Relaxed structures: InS

Hydrostatic pressure was applied to InS. The atoms and the lattice relaxed at each pressure.

InS (I4/mmm), at 0.5 GPa, relaxed in HSE06 (VASP):
{"group": "I4/mmm", "cell": {"a": 3.971, "c": 11.189}, "sites": [["In", "4e", 0, 0, 0.1242], ["S", "4e", 0, 0, 0.348]]}

InS (I4/mmm), at 0.5 GPa, relaxed in PBEsol (VASP):
{"group": "I4/mmm", "cell": {"a": 3.942, "c": 11.116}, "sites": [["In", "4e", 0, 0, 0.1245], ["S", "4e", 0, 0, 0.3511]]}

InS (I4/mmm), at 0.5 GPa, relaxed in r2SCAN (VASP):
{"group": "I4/mmm", "cell": {"a": 3.974, "c": 11.244}, "sites": [["In", "4e", 0, 0, 0.124], ["S", "4e", 0, 0, 0.3483]]}

InS (I4/mmm), at 1 GPa, relaxed in HSE06 (VASP):
{"group": "I4/mmm", "cell": {"a": 3.961, "c": 11.169}, "sites": [["In", "4e", 0, 0, 0.1241], ["S", "4e", 0, 0, 0.3483]]}

InS (I4/mmm), at 1 GPa, relaxed in PBEsol (VASP):
{"group": "I4/mmm", "cell": {"a": 3.933, "c": 11.091}, "sites": [["In", "4e", 0, 0, 0.1245], ["S", "4e", 0, 0, 0.3514]]}

InS (I4/mmm), at 1 GPa, relaxed in r2SCAN (VASP):
{"group": "I4/mmm", "cell": {"a": 3.963, "c": 11.223}, "sites": [["In", "4e", 0, 0, 0.1239], ["S", "4e", 0, 0, 0.3485]]}

InS (I4/mmm), at 1.5 GPa, relaxed in HSE06 (VASP):
{"group": "I4/mmm", "cell": {"a": 3.951, "c": 11.149}, "sites": [["In", "4e", 0, 0, 0.1241], ["S", "4e", 0, 0, 0.3485]]}

InS (I4/mmm), at 1.5 GPa, relaxed in PBEsol (VASP):
{"group": "I4/mmm", "cell": {"a": 3.923, "c": 11.067}, "sites": [["In", "4e", 0, 0, 0.1245], ["S", "4e", 0, 0, 0.3517]]}
